Relaxed structures: Sr2ZnO2I2

In Sr2ZnO2I2, every I atom was replaced by Cl or Br. Each began in the structure of Sr2ZnO2I2, and the atoms and the lattice relaxed within its symmetry.

Sr2ZnO2I2 (C2/m), relaxed in AM05 (SIESTA):
{"group": "C2/m", "cell": {"a": 11.714, "b": 4.11, "c": 8.299, "beta": 122.55}, "sites": [["I", "4i", 0.0741, 0.5, 0.3501], ["O", "4i", 0.1745, 0, 0.061], ["Sr", "4i", 0.2024, 0, 0.7884], ["Zn", "2a", 0, 0, 0]]}

Sr2ZnO2Cl2 (C2/m), relaxed in PBEsol (our DFT code):
{"group": "C2/m", "cell": {"a": 11.291, "b": 3.892, "c": 7.388, "beta": 121.4}, "sites": [["Cl", "4i", 0.0738, 0.5, 0.3587], ["O", "4i", 0.1754, 0, 0.0654], ["Sr", "4i", 0.1944, 0, 0.752], ["Zn", "2a", 0, 0, 0]]}

Sr2ZnO2Cl2 (C2/m), relaxed in r2SCAN+D3(BJ)-ATM (our DFT code):
{"group": "C2/m", "cell": {"a": 11.344, "b": 3.903, "c": 7.442, "beta": 121.56}, "sites": [["Cl", "4i", 0.0741, 0.5, 0.3583], ["O", "4i", 0.1748, 0, 0.0653], ["Sr", "4i", 0.1936, 0, 0.752], ["Zn", "2a", 0, 0, 0]]}

Sr2ZnO2Cl2 (C2/m), relaxed in AM05 (SIESTA):
{"group": "C2/m", "cell": {"a": 11.38, "b": 3.901, "c": 7.346, "beta": 121.23}, "sites": [["Cl", "4i", 0.0706, 0.5, 0.3534], ["O", "4i", 0.1754, 0, 0.0659], ["Sr", "4i", 0.1955, 0, 0.7519], ["Zn", "2a", 0, 0, 0]]}

Sr2ZnO2Br2 (C2/m), relaxed in AM05 (SIESTA):
{"group": "C2/m", "cell": {"a": 11.491, "b": 3.974, "c": 7.733, "beta": 121.83}, "sites": [["Br", "4i", 0.0719, 0.5, 0.3518], ["O", "4i", 0.1754, 0, 0.0641], ["Sr", "4i", 0.197, 0, 0.7664], ["Zn", "2a", 0, 0, 0]]}

Sr2ZnO2Br2 (C2/m), held on the lattice of Sr2ZnO2I2, relaxed in r2SCAN (our DFT code):
{"group": "C2/m", "cell": {"a": 11.709, "b": 4.189, "c": 8.477, "beta": 122.41}, "sites": [["Br", "4i", 0.0634, 0.5, 0.3396], ["O", "4i", 0.1732, 0, 0.061], ["Sr", "4i", 0.2021, 0, 0.7885], ["Zn", "2a", 0, 0, 0]]}

Sr2ZnO2Br2 (C2/m), held on the lattice of Sr2ZnO2I2, relaxed in PBEsol (our DFT code):
{"group": "C2/m", "cell": {"a": 11.646, "b": 4.122, "c": 8.299, "beta": 122.73}, "sites": [["Br", "4i", 0.066, 0.5, 0.3455], ["O", "4i", 0.174, 0, 0.0614], ["Sr", "4i", 0.2004, 0, 0.7834], ["Zn", "2a", 0, 0, 0]]}

Sr2ZnO2Br2 (C2/m), held on the lattice of Sr2ZnO2I2, relaxed in r2SCAN+D3(BJ)-ATM (our DFT code):
{"group": "C2/m", "cell": {"a": 11.717, "b": 4.161, "c": 8.371, "beta": 122.77}, "sites": [["Br", "4i", 0.0671, 0.5, 0.3462], ["O", "4i", 0.173, 0, 0.0609], ["Sr", "4i", 0.2008, 0, 0.7838], ["Zn", "2a", 0, 0, 0]]}

Sr2ZnO2Br2 (C2/m), held on the lattice of Sr2ZnO2I2, relaxed in AM05 (SIESTA):
{"group": "C2/m", "cell": {"a": 11.714, "b": 4.11, "c": 8.3, "beta": 122.54}, "sites": [["Br", "4i", 0.0651, 0.5, 0.3432], ["O", "4i", 0.1742, 0, 0.0614], ["Sr", "4i", 0.2003, 0, 0.7831], ["Zn", "2a", 0, 0, 0]]}
